Relaxed surfaces of Sr2Bi2O7 (Imma)

Miller indices refer to the conventional cell with roughly a = 7.8 Å, b = 10.8 Å, c = 7.9 Å. A slab's termination, or an adsorbate's site, needn't be the most stable one. Unless it was free, the lattice is the bulk crystal's, which may come from another functional.

A (001) slab (12 Bi, 42 O and 12 Sr atoms), relaxed in r2SCAN with the first 26 atoms held:
66
Lattice="7.8134 0 0 0 10.8108 0 0 0 27.2384" pbc="T T F"
O 2.254 1.281 11.646
O 5.559 1.281 11.646
O 2.254 4.124 11.646
O 5.559 4.124 11.646
Sr 0 0 12.119
Bi 3.907 0 12.119
Sr 0 5.405 12.119
Bi 3.907 5.405 12.119
O 2.254 6.687 12.592
O 5.559 6.687 12.592
O 2.254 9.53 12.592
O 5.559 9.53 12.592
O 0 8.108 13.283
O 3.907 1.026 13.897
O 3.907 4.379 13.897
Sr 1.953 2.703 14.092
Sr 5.86 2.703 14.092
Bi 1.953 8.108 14.092
Bi 5.86 8.108 14.092
O 0 1.026 14.287
O 0 4.379 14.287
O 3.907 8.108 14.902
O 1.653 6.687 15.592
O 6.161 6.687 15.592
O 1.653 9.53 15.592
O 6.161 9.53 15.592
O 1.76 9.341 7.888
O 6.054 9.341 7.888
Sr 3.907 0.061 8.22
Bi 0 5.518 8.169
Bi 0 10.381 8.336
Sr 3.907 4.957 8.37
O 1.612 4.276 8.624
O 6.201 4.276 8.624
O 1.527 1.187 8.699
O 6.286 1.187 8.699
O 3.907 2.677 9.304
O 0 6.559 9.896
Bi 1.9 2.664 10.121
Bi 5.914 2.664 10.121
O 3.907 6.368 10.226
O 0 9.569 10.186
Sr 1.986 8.168 10.339
Sr 5.827 8.168 10.339
O 3.907 9.816 10.315
O 0 2.808 10.995
Bi 0 0.099 16.079
Bi 0 5.313 16.109
Sr 3.907 10.629 16.142
Sr 3.907 5.477 16.161
O 1.761 1.328 16.438
O 6.052 1.328 16.438
O 1.674 4.102 16.537
O 6.139 4.102 16.537
O 3.907 3.497 17.847
Sr 1.663 8.117 17.758
Sr 6.151 8.117 17.758
O 0 6.329 17.869
O 0 9.971 17.855
O 3.907 7.286 17.978
O 3.907 8.744 18.027
Bi 1.96 2.647 18.061
Bi 5.853 2.647 18.061
O 3.244 0.661 18.759
O 4.569 0.661 18.759
O 0 2.684 18.815

A (100) slab (12 Bi, 42 O and 12 Sr atoms), relaxed in r2SCAN:
66
Lattice="7.8923 0 0 0 10.8108 0 0 0 27.7215" pbc="T T F"
O 4.171 6.688 7.82
O 4.171 9.529 7.82
Sr 1.946 8.108 8.048
Bi 5.593 8.108 8.165
O 7.315 6.779 8.338
O 7.315 9.437 8.338
Sr 3.879 0.31 9.794
Sr 3.879 5.095 9.794
O 1.772 6.348 9.794
O 1.772 9.868 9.794
O 6.171 0.983 9.927
O 2.826 2.703 9.92
O 6.171 4.422 9.927
Bi 7.801 5.553 10.033
Bi 7.801 10.663 10.033
O 5.055 8.108 10.123
O 0.508 1.256 11.557
O 0.508 4.149 11.557
O 7.505 6.742 11.673
O 7.505 9.474 11.673
Bi 2.037 2.703 11.806
Sr 5.989 2.703 11.865
Sr 2.205 8.108 11.944
Bi 5.929 8.108 11.983
O 3.527 1.267 12.196
O 3.527 4.139 12.196
O 4.478 6.654 12.24
O 4.478 9.562 12.24
Sr 0.123 0.083 13.861
Bi 4.01 0.055 13.861
O 5.814 1.056 13.861
O 1.275 2.703 13.861
O 5.814 4.35 13.861
Sr 0.123 5.322 13.861
Bi 4.01 5.35 13.861
O 2.241 6.457 13.861
O 6.799 8.108 13.861
O 2.241 9.759 13.861
O 3.527 1.267 15.526
O 3.527 4.139 15.526
O 4.478 6.654 15.482
O 4.478 9.562 15.482
Bi 5.929 8.108 15.739
Sr 2.205 8.108 15.778
Bi 2.037 2.703 15.915
Sr 5.989 2.703 15.856
O 7.505 6.742 16.049
O 7.505 9.474 16.049
O 0.508 1.256 16.165
O 0.508 4.149 16.165
O 5.055 8.108 17.599
Bi 7.801 5.553 17.688
Bi 7.801 10.663 17.688
O 6.171 0.983 17.794
O 2.826 2.703 17.802
O 6.171 4.422 17.794
Sr 3.879 0.31 17.927
Sr 3.879 5.095 17.927
O 1.772 6.348 17.927
O 1.772 9.868 17.927
O 7.315 6.779 19.383
O 7.315 9.437 19.383
Bi 5.593 8.108 19.556
Sr 1.946 8.108 19.674
O 4.171 6.688 19.901
O 4.171 9.529 19.901

A (001) slab (12 Bi, 42 O and 12 Sr atoms), relaxed in r2SCAN with the first 22 atoms held:
66
Lattice="7.8134 0 0 0 10.8108 0 0 0 26.5477" pbc="T T F"
O 3.907 2.703 11.646
O 0 6.432 12.26
O 0 9.785 12.26
Bi 1.953 2.703 12.456
Bi 5.86 2.703 12.456
Sr 1.953 8.108 12.456
Sr 5.86 8.108 12.456
O 3.907 6.432 12.651
O 3.907 9.785 12.651
O 0 2.703 13.265
O 2.254 1.281 13.956
O 5.559 1.281 13.956
O 2.254 4.124 13.956
O 5.559 4.124 13.956
Sr 0 0 14.429
Bi 3.907 0 14.429
Sr 0 5.405 14.429
Bi 3.907 5.405 14.429
O 2.254 6.687 14.902
O 5.559 6.687 14.902
O 2.254 9.53 14.902
O 5.559 9.53 14.902
O 0 8.108 7.747
O 3.907 1.97 8.492
O 3.907 3.436 8.492
Bi 1.956 8.108 8.519
Bi 5.858 8.108 8.519
O 0 0.908 8.672
O 0 4.497 8.672
Sr 1.664 2.703 8.829
Sr 6.149 2.703 8.829
O 3.907 8.108 9.468
O 1.703 6.656 9.972
O 6.11 6.656 9.972
O 1.703 9.56 9.972
O 6.11 9.56 9.972
Sr 3.907 0.096 10.508
Sr 3.907 5.309 10.508
Bi 0 5.469 10.456
Bi 0 10.747 10.456
O 1.625 1.285 10.951
O 6.188 1.285 10.951
O 1.625 4.12 10.951
O 6.188 4.12 10.951
O 0 8.108 15.467
O 3.907 0.943 16.266
O 3.907 4.462 16.266
O 0 1.219 16.422
O 0 4.186 16.422
Bi 1.897 8.108 16.411
Bi 5.917 8.108 16.411
Sr 1.999 2.703 16.482
Sr 5.815 2.703 16.482
O 3.907 8.108 17.227
O 1.531 6.63 17.842
O 6.282 6.63 17.842
O 1.531 9.586 17.842
O 6.282 9.586 17.842
Bi 0 0.268 18.195
Bi 0 5.137 18.195
Sr 3.907 5.625 18.366
Sr 3.907 10.591 18.366
O 1.718 1.178 18.813
O 6.095 1.178 18.813
O 1.718 4.228 18.813
O 6.095 4.228 18.813

A (110) slab (8 Bi, 28 O and 8 Sr atoms), relaxed in r2SCAN with the first 18 atoms held:
44
Lattice="7.7494 0 0 3.7304 6.7924 0 0 0 27.5899" pbc="T T F"
O 9.209 5.998 11.88
O 4.254 1.968 12.367
O 7.361 2.29 12.355
Sr 0 0 12.956
Bi 3.875 0 12.956
Sr 1.865 3.396 12.956
Bi 5.74 3.396 12.956
O 7.226 4.825 13.545
O 4.119 4.503 13.557
O 2.271 0.794 14.033
O 9.002 6.678 14.539
O 5.92 2.953 15.046
O 7.751 0.551 15.534
O 1.78 3.119 15.521
Bi 1.969 1.165 16.122
Bi 5.844 1.165 16.122
Sr 3.835 4.562 16.122
Sr 7.709 4.562 16.122
O 3.107 4.804 8.019
O 4.325 4.367 8.364
O 1.865 0.759 8.855
O 5.606 0.714 9.222
O 7.534 4.957 9.257
Sr 3.742 2.145 9.735
Sr 7.626 2.193 9.768
Bi 9.539 5.588 9.817
Bi 5.618 5.744 9.771
O 9.679 3.613 10.432
O 3.709 6.235 10.532
O 5.534 3.87 10.847
O 2.443 0.101 11.479
O 3.927 1.76 16.708
O 5.869 6.012 16.793
O 9.536 6.132 17.195
O 6.306 2.264 17.949
O 1.678 1.532 18.35
O 7.993 4.32 18.682
O 3.599 4.443 18.797
Sr 4.012 2.148 19.071
Bi 9.611 5.675 19.232
Sr 5.706 5.881 19.19
Bi 7.799 2.26 19.44
O 7.413 0.155 19.96
O 7.995 6.784 19.992

A (121) slab (12 Bi, 42 O and 12 Sr atoms), relaxed in r2SCAN with the first 24 atoms held:
66
Lattice="7.7494 0 0 0.0799 11.1054 0 0 0 26.917" pbc="T T F"
O 1.5 1.239 11.471
O 1.99 3.998 11.573
O 5.6 3.591 11.869
Sr 3.81 5.526 11.902
Sr 7.685 5.526 11.902
O 2.021 7.46 11.935
Sr 3.85 11.078 11.902
Bi 7.725 11.078 11.902
O 5.63 7.053 12.231
O 6.121 9.812 12.333
O 1.373 10.269 13.268
O 7.266 1.253 13.508
O 4.159 1.511 13.701
O 3.852 9.156 13.705
Sr 1.905 2.763 13.839
Bi 5.78 2.763 13.839
Bi 1.945 8.316 13.839
Bi 5.82 8.316 13.839
O 7.401 4.015 13.976
O 7.787 7.475 13.972
O 4.294 4.272 14.169
O 2.518 6.362 14.41
O 5.519 6.819 15.344
O 6.009 9.578 15.446
O 5.861 2 8.036
Bi 3.745 5.555 8.025
O 1.715 9.143 7.99
O 5.584 9.647 8.047
Sr 7.621 5.157 8.194
Sr 3.627 10.93 8.209
Sr 7.483 10.971 8.18
O 1.518 1.423 8.481
O 2.161 4.326 8.462
O 5.278 4.783 9.195
O 3.445 6.822 9.593
O 0.246 6.912 9.685
Bi 1.827 8.304 9.849
Bi 5.699 2.701 9.905
Bi 1.813 2.719 9.979
O 7.614 3.612 9.953
O 3.772 1.923 10.113
Sr 5.725 8.406 10.062
O 3.434 9.526 10.237
O 0.296 9.727 10.361
O 6.236 0.781 10.608
Sr 0.104 11.09 15.547
O 1.89 9.273 15.729
Sr 3.971 11.039 15.673
Bi 3.903 5.528 15.804
O 1.913 1.422 15.93
O 5.873 1.861 15.939
Sr 0.041 5.545 15.897
O 2.286 4.255 16.193
O 5.47 4.729 16.981
O 3.473 6.942 17.316
Sr 5.752 8.21 17.505
Bi 1.891 2.638 17.552
O 0.38 7.385 17.594
Bi 2.065 8.515 17.644
O 0.127 3.649 17.701
Bi 5.809 2.836 17.811
O 3.736 9.647 17.921
O 0.366 10.23 17.95
O 3.711 2.571 18.371
O 0.212 0.225 18.868
O 1.391 0.908 18.948
